Relaxed crystal structures

Zn(SeCN)2 (I-4), relaxed in r2SCAN:
{"group": "I-4", "cell": {"a": 11.12, "c": 4.948}, "sites": [["Zn", "2a", 0, 0, 0], ["Zn", "2c", 0, 0.5, 0.25], ["C", "8g", 0.0653, 0.2766, 0.9032], ["N", "8g", 0.0403, 0.3622, 0.0255], ["Se", "8g", 0.1072, 0.1474, 0.7056]]}

Zn(SeCN)2 (P41212), relaxed in r2SCAN:
{"group": "P4_12_12", "cell": {"a": 6.887, "c": 14.12}, "sites": [["Zn", "4a", 0.0362, 0.0362, 0], ["N", "8b", 0.1813, 0.1129, 0.1121], ["C", "8b", 0.2658, 0.1475, 0.1814], ["Se", "8b", 0.3982, 0.193, 0.2881]]}

SrZn(SeCN)4 (I-4c2), relaxed in r2SCAN:
{"group": "I-4c2", "cell": {"a": 7.918, "c": 21.256}, "sites": [["Sr", "4a", 0, 0, 0.25], ["Zn", "4b", 0, 0, 0], ["N", "16i", 0.1587, 0.1083, 0.0577], ["C", "16i", 0.2263, 0.1345, 0.1055], ["Se", "16i", 0.3215, 0.1587, 0.181]]}

Zn(SeCN)2 (P212121), relaxed in r2SCAN:
{"group": "P2_12_12_1", "cell": {"a": 7.858, "b": 7.606, "c": 11.174}, "sites": [["Zn", "4a", 0.2709, 0.1118, 0.1558], ["N", "4a", 0.3303, 0.0619, 0.3221], ["C", "4a", 0.3716, 0.0669, 0.4221], ["Se", "4a", 0.4486, 0.081, 0.5733], ["N", "4a", 0.4739, 0.0893, 0.0549], ["C", "4a", 0.558, 0.086, 0.9691], ["Se", "4a", 0.6855, 0.0747, 0.8369]]}

Zn(SeCN)2 (P212121), relaxed in r2SCAN:
{"group": "P2_12_12_1", "cell": {"a": 7.018, "b": 8.248, "c": 11.136}, "sites": [["Zn", "4a", 0.1407, 0.0635, 0.1586], ["N", "4a", 0.205, 0.0867, 0.3279], ["C", "4a", 0.214, 0.1214, 0.4292], ["Se", "4a", 0.2229, 0.1889, 0.5821], ["N", "4a", 0.2255, 0.2463, 0.0609], ["C", "4a", 0.2537, 0.3219, 0.9742], ["Se", "4a", 0.2859, 0.4383, 0.8405]]}

CdZn(SeCN)4 (P21), relaxed in r2SCAN:
{"group": "P2_1", "cell": {"a": 7.886, "b": 7.695, "c": 11.459, "beta": 90.72}, "sites": [["Zn", "2a", 0.27, 0.112, 0.9073], ["N", "2a", 0.3394, 0.0637, 0.0687], ["C", "2a", 0.3873, 0.0709, 0.1651], ["Se", "2a", 0.4725, 0.0882, 0.3108], ["N", "2a", 0.4661, 0.0876, 0.8038], ["C", "2a", 0.546, 0.0777, 0.7193], ["Se", "2a", 0.6696, 0.0552, 0.5901], ["Cd", "2a", 0.2425, 0.8895, 0.4065], ["N", "2a", 0.1661, 0.9437, 0.5855], ["C", "2a", 0.1234, 0.9365, 0.6823], ["Se", "2a", 0.0474, 0.9221, 0.8294], ["N", "2a", 0.0067, 0.9212, 0.3034], ["C", "2a", 0.9305, 0.9185, 0.2155], ["Se", "2a", 0.8132, 0.9213, 0.0809]]}

ZnBe(SeCN)4 (P21), relaxed in r2SCAN:
{"group": "P2_1", "cell": {"a": 7.918, "b": 7.577, "c": 10.813, "beta": 89.22}, "sites": [["Zn", "2a", 0.2707, 0.112, 0.899], ["N", "2a", 0.3163, 0.0638, 0.072], ["C", "2a", 0.3507, 0.0658, 0.1764], ["Se", "2a", 0.4155, 0.0745, 0.3343], ["N", "2a", 0.4786, 0.0893, 0.8021], ["C", "2a", 0.5682, 0.096, 0.7157], ["Se", "2a", 0.7011, 0.0995, 0.5816], ["Be", "2a", 0.2053, 0.8909, 0.4067], ["N", "2a", 0.1605, 0.9301, 0.5535], ["C", "2a", 0.1226, 0.9309, 0.658], ["Se", "2a", 0.0501, 0.9213, 0.8153], ["N", "2a", 0.0457, 0.9028, 0.3112], ["C", "2a", 0.9529, 0.9096, 0.2287], ["Se", "2a", 0.8153, 0.9279, 0.1004]]}

ZnBe(SeCN)4 (I-4), relaxed in r2SCAN:
{"group": "I-4", "cell": {"a": 10.633, "c": 5.049}, "sites": [["Zn", "2a", 0, 0, 0], ["Be", "2c", 0, 0.5, 0.25], ["C", "8g", 0.0575, 0.2901, 0.9222], ["N", "8g", 0.0337, 0.3758, 0.0554], ["Se", "8g", 0.0996, 0.1612, 0.7102]]}

ZnBe(SeCN)4 (P-4), relaxed in r2SCAN:
{"group": "P-4", "cell": {"a": 7.876, "c": 5.405}, "sites": [["Zn", "1a", 0, 0, 0], ["Be", "1c", 0.5, 0.5, 0], ["N", "4h", 0.4021, 0.3433, 0.1589], ["C", "4h", 0.3381, 0.2132, 0.1995], ["Se", "4h", 0.2487, 1.0124, 0.2844]]}
